Relaxed structures: Fm-3m PbSe(111) on P-3m1 SnSe2(0001)

6 cells of PbSe(111) on 8 of SnSe2(0001), with [11-2] along [11-20]; the film is strained by +1.9% and +1.9% in the plane and −2.4% along its normal. The learned potential PET-MAD placed the film on the substrate, for up to three pairs of terminations. DFT then relaxed up to 6 Å on each side of the interface, with the rest of the substrate held and the rest of the film rigid, and the same atoms of each slab alone.

The interface (42 Pb, 106 Se and 32 Sn atoms), relaxed in r2SCAN+rVV10:
180
Lattice="7.669 0 0 0 13.2831 0 0 0 61.44" pbc="T T F"
Se 1.925 1.112 6.651
Se 5.759 1.112 6.651
Se 0.007 4.433 6.651
Se 3.842 4.433 6.651
Se 1.925 7.754 6.651
Se 5.759 7.754 6.651
Se 0.007 11.075 6.651
Se 3.842 11.075 6.651
Sn 0.008 0.003 8.219
Sn 3.842 0.003 8.219
Sn 1.925 3.324 8.219
Sn 5.76 3.324 8.219
Sn 0.008 6.645 8.219
Sn 3.842 6.645 8.219
Sn 1.925 9.966 8.219
Sn 5.76 9.966 8.219
Se 0.005 2.217 9.793
Se 3.839 2.217 9.793
Se 1.922 5.537 9.793
Se 5.757 5.537 9.793
Se 0.005 8.858 9.793
Se 3.839 8.858 9.793
Se 1.922 12.179 9.793
Se 5.757 12.179 9.793
Se 1.917 1.107 12.826
Se 5.752 1.107 12.826
Se 0 4.428 12.826
Se 3.834 4.428 12.826
Se 1.917 7.748 12.826
Se 5.752 7.748 12.826
Se 0 11.069 12.826
Se 3.834 11.069 12.826
Sn 0 0 14.401
Sn 3.834 0 14.401
Sn 1.917 3.321 14.401
Sn 5.752 3.321 14.401
Sn 0 6.642 14.401
Sn 3.834 6.642 14.401
Sn 1.917 9.962 14.401
Sn 5.752 9.962 14.401
Se 0 2.214 15.977
Se 3.834 2.214 15.977
Se 1.917 5.535 15.977
Se 5.752 5.535 15.977
Se 0 8.855 15.977
Se 3.834 8.855 15.977
Se 1.917 12.176 15.977
Se 5.752 12.176 15.977
Se 1.917 1.107 19.046
Se 5.752 1.107 19.046
Se 0 4.428 19.046
Se 3.834 4.428 19.046
Se 1.917 7.748 19.046
Se 5.752 7.748 19.046
Se 0 11.069 19.046
Se 3.834 11.069 19.046
Sn 0 0 20.621
Sn 3.834 0 20.621
Sn 1.917 3.321 20.621
Sn 5.752 3.321 20.621
Sn 0 6.642 20.621
Sn 3.834 6.642 20.621
Sn 1.917 9.962 20.621
Sn 5.752 9.962 20.621
Se 0 2.214 22.197
Se 3.834 2.214 22.197
Se 1.917 5.535 22.197
Se 5.752 5.535 22.197
Se 0 8.855 22.197
Se 3.834 8.855 22.197
Se 1.917 12.176 22.197
Se 5.752 12.176 22.197
Se 1.924 7.731 25.192
Se 5.76 7.716 25.197
Se 3.827 11.112 25.186
Se 7.66 11.106 25.195
Se 1.902 1.148 25.284
Se 5.738 1.119 25.291
Se 3.825 4.404 25.294
Se 7.657 4.396 25.297
Sn 5.746 9.928 26.712
Sn 1.939 9.998 26.732
Sn 3.799 0.02 26.836
Sn 0.021 6.64 26.788
Sn 3.802 6.66 26.797
Sn 7.665 13.274 26.831
Sn 1.915 3.336 26.905
Sn 5.733 3.314 26.885
Se 0.068 8.886 28.314
Se 1.894 5.563 28.436
Se 5.723 5.622 28.403
Se 3.84 8.879 28.354
Se 5.707 12.088 28.356
Se 1.904 12.171 28.408
Se 3.837 2.205 28.483
Se 7.648 2.192 28.472
Pb 6.442 4.173 31.192
Pb 6.218 8.587 31.155
Pb 6.494 13.134 31.22
Se 7.643 10.777 32.411
Se 4.007 4.217 32.542
Se 7.657 6.443 32.462
Se 4.04 13.085 32.516
Se 0.102 2.044 32.646
Se 3.886 8.634 32.66
Pb 5.128 2.009 34.197
Pb 5.112 6.418 34.216
Pb 5.123 10.862 34.184
Pb 1.369 4.231 34.322
Pb 1.338 8.653 34.314
Pb 1.377 13.072 34.327
Se 2.586 1.989 35.983
Se 6.546 4.222 36.047
Se 2.591 6.449 36.013
Se 2.59 10.856 35.994
Se 6.559 13.067 36.025
Se 6.517 8.648 36.052
Pb 0.077 2.005 37.725
Pb 3.912 4.219 37.725
Pb 0.077 6.432 37.725
Pb 3.912 8.646 37.725
Pb 0.077 10.86 37.725
Pb 3.912 13.074 37.725
Se 5.19 2.005 39.457
Se 1.355 4.219 39.457
Se 5.19 6.432 39.457
Se 1.355 8.646 39.457
Se 5.19 10.86 39.457
Se 1.355 13.074 39.457
Pb 2.634 2.005 41.188
Pb 6.468 4.219 41.188
Pb 2.634 6.432 41.188
Pb 6.468 8.646 41.188
Pb 2.634 10.86 41.188
Pb 6.468 13.074 41.188
Se 0.077 2.005 42.92
Se 3.912 4.219 42.92
Se 0.077 6.432 42.92
Se 3.912 8.646 42.92
Se 0.077 10.86 42.92
Se 3.912 13.074 42.92
Pb 5.19 2.005 44.652
Pb 1.355 4.219 44.652
Pb 5.19 6.432 44.652
Pb 1.355 8.646 44.652
Pb 5.19 10.86 44.652
Pb 1.355 13.074 44.652
Se 2.634 2.005 46.383
Se 6.468 4.219 46.383
Se 2.634 6.432 46.383
Se 6.468 8.646 46.383
Se 2.634 10.86 46.383
Se 6.468 13.074 46.383
Pb 0.077 2.005 48.115
Pb 3.912 4.219 48.115
Pb 0.077 6.432 48.115
Pb 3.912 8.646 48.115
Pb 0.077 10.86 48.115
Pb 3.912 13.074 48.115
Se 5.106 2.004 49.817
Se 5.106 6.432 49.817
Se 5.106 10.859 49.817
Se 1.435 4.217 49.883
Se 1.435 8.645 49.883
Se 1.435 13.072 49.883
Pb 2.655 2.004 51.538
Pb 2.655 6.432 51.538
Pb 2.655 10.86 51.538
Pb 6.526 4.217 51.644
Pb 6.526 8.645 51.644
Pb 6.526 13.073 51.644
Se 7.63 2.005 53.285
Se 7.63 6.432 53.285
Se 7.63 10.86 53.285
Se 4.067 4.217 53.415
Se 4.067 8.645 53.415
Se 4.067 13.072 53.415
Pb 5.327 2.005 54.774
Pb 5.327 6.432 54.774
Pb 5.327 10.86 54.774

The strained slab of Fm-3m PbSe(111) alone (42 Pb and 42 Se atoms), relaxed in r2SCAN+rVV10:
84
Lattice="7.669 0 0 0 13.2831 0 0 0 38.4" pbc="T T F"
Pb 6.357 4.218 7.404
Pb 6.357 8.646 7.406
Pb 6.356 13.073 7.405
Se 7.653 2.004 8.719
Se 7.654 6.432 8.719
Se 7.654 10.86 8.719
Se 4.018 4.218 8.827
Se 4.017 8.646 8.828
Se 4.017 13.073 8.828
Pb 5.124 2.004 10.469
Pb 5.124 6.432 10.469
Pb 5.125 10.861 10.469
Pb 1.331 4.217 10.608
Pb 1.331 8.645 10.608
Pb 1.33 13.073 10.608
Se 2.581 2.003 12.24
Se 2.581 6.43 12.239
Se 2.581 10.858 12.239
Se 6.556 4.216 12.301
Se 6.556 8.644 12.302
Se 6.556 13.071 12.302
Pb 0.081 2.001 14.01
Pb 3.916 4.215 14.01
Pb 0.081 6.428 14.01
Pb 3.916 8.642 14.01
Pb 0.081 10.856 14.01
Pb 3.916 13.07 14.01
Se 5.194 2.001 15.742
Se 1.36 4.215 15.742
Se 5.194 6.428 15.742
Se 1.36 8.642 15.742
Se 5.194 10.856 15.742
Se 1.36 13.07 15.742
Pb 2.638 2.001 17.473
Pb 6.472 4.215 17.473
Pb 2.638 6.428 17.473
Pb 6.472 8.642 17.473
Pb 2.638 10.856 17.473
Pb 6.472 13.07 17.473
Se 0.081 2.001 19.205
Se 3.916 4.215 19.205
Se 0.081 6.428 19.205
Se 3.916 8.642 19.205
Se 0.081 10.856 19.205
Se 3.916 13.07 19.205
Pb 5.194 2.001 20.936
Pb 1.36 4.215 20.936
Pb 5.194 6.428 20.936
Pb 1.36 8.642 20.936
Pb 5.194 10.856 20.936
Pb 1.36 13.07 20.936
Se 2.638 2.001 22.668
Se 6.472 4.215 22.668
Se 2.638 6.428 22.668
Se 6.472 8.642 22.668
Se 2.638 10.856 22.668
Se 6.472 13.07 22.668
Pb 0.081 2.001 24.4
Pb 3.916 4.215 24.4
Pb 0.081 6.428 24.4
Pb 3.916 8.642 24.4
Pb 0.081 10.856 24.4
Pb 3.916 13.07 24.4
Se 5.11 2 26.102
Se 5.11 6.428 26.102
Se 5.11 10.855 26.102
Se 1.439 4.213 26.168
Se 1.439 8.641 26.168
Se 1.439 13.069 26.168
Pb 2.659 2 27.823
Pb 2.659 6.428 27.823
Pb 2.659 10.856 27.823
Pb 6.53 4.213 27.928
Pb 6.53 8.641 27.928
Pb 6.53 13.069 27.928
Se 7.634 2.001 29.569
Se 7.634 6.428 29.569
Se 7.634 10.856 29.569
Se 4.071 4.213 29.699
Se 4.071 8.641 29.699
Se 4.071 13.068 29.699
Pb 5.332 2.001 31.058
Pb 5.332 6.428 31.058
Pb 5.332 10.856 31.058
